Relaxed surfaces of GeNi2Ga2 (P-3m1)

Miller indices refer to the conventional cell with roughly a = 4.0 Å, c = 4.9 Å. A slab's termination, or an adsorbate's site, needn't be the most stable one. Unless it was free, the lattice is the bulk crystal's, which may come from another functional.

A (11-20) slab (12 Ga, 6 Ge and 12 Ni atoms), relaxed in r2SCAN:
30
Lattice="4.9028 0 0 0 6.9536 0 0 0 24.0166" pbc="T T F"
Ge 0 0 6.893
Ga 1.739 2.387 6.915
Ga 3.164 4.566 6.915
Ni 4.213 2.28 7.086
Ni 0.69 4.674 7.086
Ga 3.107 1.14 8.904
Ga 1.795 5.814 8.904
Ge 0 3.477 8.997
Ni 0.688 1.133 9.069
Ni 4.215 5.821 9.069
Ge 0 0 11.027
Ga 1.807 2.301 10.977
Ni 4.214 2.329 11.016
Ni 0.689 4.624 11.016
Ga 3.096 4.652 10.977
Ni 0.689 1.147 13
Ga 3.096 1.176 13.039
Ge 0 3.477 12.99
Ga 1.807 5.778 13.039
Ni 4.214 5.806 13
Ni 4.215 2.344 14.948
Ni 0.688 4.61 14.948
Ge 0 0 15.02
Ga 1.795 2.337 15.113
Ga 3.107 4.616 15.113
Ni 0.69 1.197 16.931
Ni 4.213 5.756 16.931
Ga 3.164 1.089 17.101
Ge 0 3.477 17.124
Ga 1.739 5.864 17.101

A (01-11) slab (10 Ga, 5 Ge and 10 Ni atoms), relaxed in r2SCAN:
25
Lattice="4.0146 0 0 -2.0073 6.0104 0 0 0 27.0408" pbc="T T F"
Ga 2.007 3.465 7.206
Ni 0 4.85 7.486
Ge 0 0.104 7.705
Ni 2.007 1.265 8.361
Ga 0 2.764 8.665
Ga 0 5.253 9.851
Ni 0 0.788 10.163
Ge 2.007 2.028 10.652
Ni 0 3.255 11.247
Ga 2.007 4.81 11.532
Ga 0 1.224 12.664
Ni 2.007 2.788 12.987
Ge 0 4.022 13.52
Ni 2.007 5.257 14.053
Ga 2.007 0.81 14.377
Ga 2.007 3.235 15.509
Ni 0 4.789 15.793
Ge 0 0.006 16.388
Ni 2.007 1.246 16.877
Ga 0 2.791 17.19
Ga 0 5.28 18.375
Ni 0 0.769 18.68
Ge 2.007 1.93 19.336
Ni 0 3.195 19.555
Ga 2.007 4.58 19.834

A (10-10) slab (16 Ga, 8 Ge and 16 Ni atoms), relaxed in r2SCAN:
40
Lattice="4.9028 0 0 0 8.0293 0 0 0 27.8871" pbc="T T F"
Ge 0.346 0 6.984
Ga 3.242 1.952 8.13
Ga 3.242 6.077 8.13
Ni 0.761 1.914 8.253
Ni 0.761 6.115 8.253
Ga 1.81 4.015 8.797
Ga 1.855 0 9.308
Ni 4.282 4.015 9.268
Ni 4.262 0 9.428
Ge 0.062 2.041 10.48
Ge 0.062 5.988 10.48
Ga 3.068 4.015 11.406
Ga 3.127 0 11.624
Ni 0.709 0 11.688
Ni 0.67 4.015 11.709
Ga 1.811 2.038 12.784
Ni 4.214 2.005 12.792
Ga 1.811 5.991 12.784
Ni 4.214 6.024 12.792
Ge 0.063 0 13.945
Ge 4.84 4.015 13.942
Ni 0.689 2.01 15.095
Ga 3.091 1.977 15.103
Ni 0.689 6.02 15.095
Ga 3.091 6.053 15.103
Ni 4.233 0 16.178
Ni 4.194 4.015 16.199
Ga 1.775 4.015 16.263
Ga 1.835 0 16.481
Ge 4.841 1.974 17.408
Ge 4.841 6.056 17.408
Ni 0.641 4.015 18.459
Ni 0.621 0 18.619
Ga 3.048 4.015 18.579
Ga 3.093 0 19.09
Ni 4.142 2.101 19.634
Ni 4.142 5.929 19.634
Ga 1.661 2.063 19.757
Ga 1.661 5.967 19.757
Ge 4.556 4.015 20.903

A (01-12) slab (12 Ga, 6 Ge and 12 Ni atoms), relaxed in r2SCAN:
30
Lattice="4.0146 0 0 0 8.5082 0 0 0 24.2434" pbc="T T F"
Ga 0 3.006 6.786
Ge 0 0.083 6.936
Ga 0 5.663 7.148
Ni 2.007 7.28 7.126
Ni 2.007 1.344 7.258
Ge 2.007 2.954 8.923
Ga 2.007 5.748 8.933
Ni 0 1.537 9.033
Ga 2.007 8.494 9.25
Ni 0 4.212 9.296
Ga 0 0.111 10.979
Ni 2.007 4.364 11.054
Ge 0 5.71 11.1
Ga 0 2.763 11.237
Ni 2.007 7.043 11.221
Ga 2.007 2.936 13.006
Ni 0 7.165 13.023
Ge 2.007 8.498 13.144
Ni 0 1.335 13.19
Ga 2.007 5.589 13.264
Ni 2.007 1.487 14.948
Ga 0 5.713 14.994
Ni 2.007 4.162 15.211
Ge 0 2.745 15.32
Ga 0 8.46 15.311
Ni 0 4.355 16.986
Ga 2.007 0.036 17.096
Ni 0 6.927 17.118
Ge 2.007 5.617 17.308
Ga 2.007 2.694 17.458

A (02-21) slab (28 Ga, 14 Ge and 28 Ni atoms), relaxed in r2SCAN:
70
Lattice="8.0293 0 0 -2.0073 10.4038 0 0 0 25.4491" pbc="T T F"
Ge 0 0.246 6.945
Ga 1.948 3.447 7.36
Ga 6.079 3.449 7.363
Ga 4.014 2.131 7.905
Ni 4.016 4.671 7.909
Ni 1.903 1.059 8.008
Ni 6.125 1.057 8.004
Ni -0.002 4.754 7.983
Ge 2.024 5.871 8.475
Ge 6.005 5.89 8.468
Ga -0.006 9.186 8.649
Ga 4.02 9.18 8.645
Ga -0.001 2.435 8.654
Ni 4.013 0.192 9.417
Ni 4.013 6.846 9.402
Ni 0.001 6.871 9.406
Ni 0.001 0.152 9.578
Ga 6.013 8.237 10.135
Ga 2.015 8.256 10.083
Ge 2.043 1.217 10.325
Ge 5.986 1.212 10.317
Ga 4.015 4.419 10.251
Ga 0.002 4.521 10.379
Ni 2.007 5.925 11.001
Ni 6.02 5.91 11.007
Ni 0.006 2.234 11.221
Ni 4.01 2.221 11.273
Ge 4.015 6.927 11.827
Ge -0.002 6.996 11.798
Ga 2.025 3.64 11.871
Ga 6.005 3.641 11.871
Ga 2.004 10.249 11.92
Ga 6.026 10.257 11.979
Ni 2.004 1.29 12.749
Ni 6.027 1.309 12.714
Ni 2.011 7.978 12.7
Ni 6.017 7.96 12.735
Ga 0.004 9.423 13.53
Ga 4.011 9.415 13.47
Ge 0 2.342 13.622
Ga 1.989 5.628 13.578
Ga 6.039 5.627 13.579
Ge 4.016 2.273 13.651
Ni 0.005 7.047 14.176
Ni 4.009 7.035 14.229
Ni 2.008 3.344 14.448
Ni 6.024 3.359 14.442
Ga 4.013 4.748 15.07
Ge 1.971 8.052 15.124
Ge 6.058 8.057 15.132
Ga 0 4.85 15.198
Ga 6.031 1.031 15.314
Ga 2 1.012 15.366
Ni 4.013 9.117 15.871
Ni 0.001 2.423 16.047
Ni 4.014 2.397 16.043
Ni 0.001 9.077 16.032
Ga -0.006 0.089 16.804
Ga 4.02 0.083 16.8
Ga 4.016 6.833 16.795
Ge 1.991 3.397 16.974
Ge 6.039 3.378 16.981
Ni 2.112 8.21 17.441
Ni 5.919 8.212 17.445
Ni 4.017 4.515 17.466
Ni -0.001 4.597 17.54
Ga 0 7.138 17.544
Ga 2.067 5.822 18.09
Ga 5.965 5.819 18.086
Ge 4.014 9.023 18.504
